Relaxed structures from a DFT study of these cases:
- bulk tetragonal (P4mm) PbTiO3; stress-free
- bulk bcc V; stress-free
- a shorted capacitor of tetragonal (P4mm) PbTiO3 (001) between V(001) electrodes; 17 cation planes thick, ending in TiO2, bcc V strained to fit the film, abrupt single-domain model

They can include metastable forms, forms that only their symmetry keeps from distorting, and reference structures, such as a clean host or a free molecule. Many lattices were held, and may come from another functional. Learned potentials proposed many of the starting structures, and made any amorphous part.

A periodic stack of film and electrode (26 O, 8 Pb, 9 Ti and 12 V atoms), relaxed in r2SCAN+rVV10 with its third lattice vector free:
55
Lattice="3.8785 0 0 0 3.8785 0 1.9393 0 45.4956" pbc="T T T"
O 1.939 0 1.522
O 3.879 1.939 1.522
Ti 1.939 1.939 1.873
O 1.939 1.939 3.642
Pb 3.879 0 4.13
O 1.939 0 5.724
O 3.879 1.939 5.724
Ti 1.939 1.939 6.069
O 1.939 1.939 7.84
Pb 3.879 0 8.316
O 1.939 0 9.916
O 3.879 1.939 9.917
Ti 1.939 1.939 10.256
O 1.939 1.939 12.03
Pb 3.879 0 12.493
O 1.939 0 14.101
O 3.879 1.939 14.101
Ti 1.939 1.939 14.433
O 1.939 1.939 16.212
Pb 3.879 0 16.655
O 1.939 0 18.272
O 3.879 1.939 18.272
Ti 1.939 1.939 18.591
O 1.939 1.939 20.378
Pb 3.879 0 20.788
O 1.939 0 22.416
O 3.879 1.939 22.416
Ti 1.939 1.939 22.71
O 1.939 1.939 24.514
Pb 3.879 0 24.874
O 1.939 0 26.534
O 3.879 1.939 26.535
Ti 1.939 1.939 26.775
O 1.939 1.939 28.606
Pb 3.879 0 28.91
O 1.939 0 30.661
O 3.879 1.939 30.662
Ti 1.939 1.939 30.765
V 1.939 0 32.655
V 3.879 1.939 32.655
V 1.939 1.939 34.188
V 3.879 0 34.353
V 1.939 0 35.903
V 3.879 1.939 35.893
V 3.879 0 37.555
V 1.939 1.939 37.61
V 1.939 0 39.181
V 3.879 1.939 39.219
V 3.879 0 40.849
V 1.939 1.939 40.846
O 3.879 0 42.743
O 1.939 1.939 42.741
Ti 3.879 1.939 43.164
O 3.879 1.939 44.951
Pb 1.939 0 45.441
